Relaxed surfaces of MnNb2O3 (P4/mmm)

Miller indices refer to the conventional cell with roughly a = 4.2 Å, c = 4.0 Å. A slab's termination, or an adsorbate's site, needn't be the most stable one. Unless it was free, the lattice is the bulk crystal's, which may come from another functional.

A (100) slab (6 Mn, 12 Nb and 18 O atoms), relaxed in PBEsol with the first 12 atoms held:
36
Lattice="4.1437 0 0 0 8.0746 0 0 0 25.1391" pbc="T T F"
O 2.072 0 11.534
O 0 2.019 11.534
Nb 2.072 2.019 11.534
O 2.072 4.037 11.534
O 0 6.056 11.534
Nb 2.072 6.056 11.534
O 0 0 13.605
Mn 2.072 0 13.605
Nb 0 2.019 13.605
O 0 4.037 13.605
Mn 2.072 4.037 13.605
Nb 0 6.056 13.605
O 0 2.019 7.408
O 0 6.056 7.408
O 2.072 0 7.496
O 2.072 4.037 7.496
Nb 2.072 2.019 7.553
Nb 2.072 6.056 7.553
Mn 2.072 0 9.441
Nb 0 2.019 9.432
Mn 2.072 4.037 9.441
Nb 0 6.056 9.432
O 0 0 9.534
O 0 4.037 9.534
O 2.072 0 15.647
O 2.072 4.037 15.647
O 0 2.019 15.714
O 0 6.056 15.714
Nb 2.072 2.019 15.762
Nb 2.072 6.056 15.762
Mn 2.072 0 17.714
Nb 0 2.019 17.718
Mn 2.072 4.037 17.714
Nb 0 6.056 17.718
O 0 0 18.121
O 0 4.037 18.121

A (001) slab (4 Mn, 8 Nb and 12 O atoms, net moment 1.1 μB), relaxed in PBEsol with the first 12 atoms held:
24
Lattice="4.1437 0 0 0 4.1437 0 0 0 28.9106" pbc="T T F"
O 0 0 11.427
Nb 2.072 0 11.427
Nb 0 2.072 11.427
O 2.072 0 13.446
O 0 2.072 13.446
Mn 2.072 2.072 13.446
O 0 0 15.465
Nb 2.072 0 15.465
Nb 0 2.072 15.465
O 2.072 0 17.483
O 0 2.072 17.483
Mn 2.072 2.072 17.483
O 0 0 7.045
Nb 2.072 0 7.44
Nb 0 2.072 7.44
O 2.072 0 9.364
O 0 2.072 9.364
Mn 2.072 2.072 9.361
O 0 0 19.448
Nb 2.072 0 19.551
Nb 0 2.072 19.551
O 2.072 0 21.463
O 0 2.072 21.463
Mn 2.072 2.072 21.59

A (221) slab (16 Mn, 32 Nb and 48 O atoms, net moment 0.5 μB), relaxed in PBEsol:
96
Lattice="5.86 0 0 0 17.1796 0 0 0 25.7971" pbc="T T F"
O 5.797 4.28 7.342
O 2.87 12.757 7.316
Mn 5.801 16.027 7.601
O 2.869 0.902 8.192
O 5.798 9.419 8.193
Nb 1.402 13.768 8.21
Nb 4.337 13.768 8.209
Nb 1.43 5.233 8.276
Nb 4.306 5.236 8.275
O 1.519 15.671 8.647
O 4.221 15.671 8.645
O 1.364 7.055 8.718
O 4.367 7.057 8.714
Mn 5.8 2.929 8.898
Mn 2.869 11.414 8.871
Nb 1.411 0.46 9.365
Nb 4.328 0.461 9.362
Nb 1.356 8.971 9.415
Nb 4.379 8.973 9.416
O 2.87 4.611 9.518
O 5.799 13.189 9.454
Mn 2.87 15.154 10.116
O 1.385 2.296 10.162
O 4.352 2.296 10.163
Mn 5.797 6.594 10.207
O 1.418 10.854 10.162
O 4.321 10.853 10.164
O 2.868 8.46 10.796
Nb 1.427 12.771 10.841
Nb 4.31 12.771 10.84
O 5.799 17.056 10.753
Nb 1.384 4.194 10.901
Nb 4.356 4.194 10.898
Mn 2.869 1.795 11.525
Mn 5.798 10.334 11.47
O 1.387 14.683 11.506
O 4.35 14.684 11.505
O 1.421 6.082 11.578
O 4.318 6.082 11.577
Nb 1.395 16.605 12.13
Nb 4.342 16.606 12.13
Nb 1.417 8.011 12.175
Nb 4.32 8.011 12.175
O 2.869 12.271 12.228
O 5.799 3.683 12.28
O 1.404 1.297 12.898
O 4.334 1.296 12.899
Mn 2.869 5.588 12.933
O 1.402 9.887 12.896
O 4.332 9.886 12.901
Mn 5.799 14.185 12.864
O 2.869 16.089 13.517
O 5.799 7.502 13.569
Nb 1.39 11.762 13.622
Nb 4.347 11.762 13.622
Nb 1.412 3.167 13.668
Nb 4.325 3.168 13.667
O 1.388 13.69 14.22
O 4.351 13.691 14.219
Mn 5.799 0.798 14.272
O 1.42 5.089 14.292
O 4.317 5.09 14.292
Mn 2.868 9.438 14.327
Nb 1.426 15.579 14.899
Nb 4.314 15.579 14.896
O 2.869 2.716 15.044
Nb 1.38 7.001 14.957
Nb 4.357 7.002 14.957
O 5.798 11.313 15.001
O 1.422 0.297 15.634
O 4.315 0.297 15.635
O 1.391 8.919 15.633
O 4.348 8.919 15.635
Mn 2.867 13.179 15.59
Mn 5.8 4.618 15.681
O 2.869 6.583 16.343
O 5.8 15.161 16.279
Nb 1.398 2.132 16.435
Nb 4.341 2.133 16.433
Nb 1.449 10.8 16.381
Nb 4.286 10.801 16.382
Mn 5.799 8.359 16.926
Mn 2.87 16.844 16.899
O 4.449 4.102 17.15
O 1.437 12.716 17.083
O 4.294 12.718 17.079
O 1.291 4.101 17.152
Nb 1.376 14.536 17.522
Nb 4.36 14.539 17.521
O 5.799 1.692 17.606
Nb 1.407 6.004 17.588
Nb 4.332 6.005 17.587
O 2.868 10.353 17.604
Mn 2.871 3.746 18.197
O 5.8 7.016 18.481
O 2.867 15.493 18.456

A (210) slab (12 Mn, 24 Nb and 36 O atoms), relaxed in PBEsol with the first 24 atoms held:
72
Lattice="8.0746 0 0 0 9.2655 0 0 0 24.972" pbc="T T F"
O 0 2.78 11.096
Nb 2.019 2.78 11.096
O 4.037 2.78 11.096
Nb 6.056 2.78 11.096
O 2.019 7.412 11.096
O 6.056 7.412 11.096
Mn 0 0.927 12.023
Mn 4.037 0.927 12.023
O 0 5.559 12.023
Nb 2.019 5.559 12.023
O 4.037 5.559 12.023
Nb 6.056 5.559 12.023
O 2.019 3.706 12.949
O 6.056 3.706 12.949
O 0 8.339 12.949
Nb 2.019 8.339 12.949
O 4.037 8.339 12.949
Nb 6.056 8.339 12.949
O 0 1.853 13.876
Nb 2.019 1.853 13.876
O 4.037 1.853 13.876
Nb 6.056 1.853 13.876
Mn 0 6.486 13.876
Mn 4.037 6.486 13.876
O 0 0.559 7.232
O 4.037 0.559 7.232
O 2.019 5.492 7.497
O 6.056 5.492 7.497
Nb 2.019 0.719 7.588
Nb 6.056 0.719 7.588
Nb 2.019 3.77 8.331
Nb 6.056 3.77 8.331
O 0 3.675 8.377
O 4.037 3.675 8.377
Mn 0 8.371 8.489
Mn 4.037 8.371 8.489
Nb 2.019 6.501 9.13
Nb 6.056 6.501 9.13
O 2.019 1.824 9.23
O 6.056 1.824 9.23
O 0 6.574 9.227
O 4.037 6.574 9.227
Mn 0 4.613 10.129
Mn 4.037 4.613 10.129
Nb 2.019 9.254 10.202
Nb 6.056 9.254 10.202
O 0 0.041 10.31
O 4.037 0.041 10.31
O 2.019 0.005 14.813
O 6.056 0.005 14.813
O 0 4.597 14.841
O 4.037 4.597 14.841
Nb 2.019 4.556 14.875
Nb 6.056 4.556 14.875
O 0 7.345 15.737
O 4.037 7.345 15.737
Nb 2.019 7.42 15.687
Nb 6.056 7.42 15.687
Mn 0 2.963 15.961
Mn 4.037 2.963 15.961
Nb 2.019 1.188 16.527
Nb 6.056 1.188 16.527
O 2.019 5.622 16.646
O 6.056 5.622 16.646
O 0 1.206 16.847
O 4.037 1.206 16.847
Mn 0 8.574 17.268
Mn 4.037 8.574 17.268
Nb 2.019 3.985 17.636
Nb 6.056 3.985 17.636
O 0 3.862 17.927
O 4.037 3.862 17.927
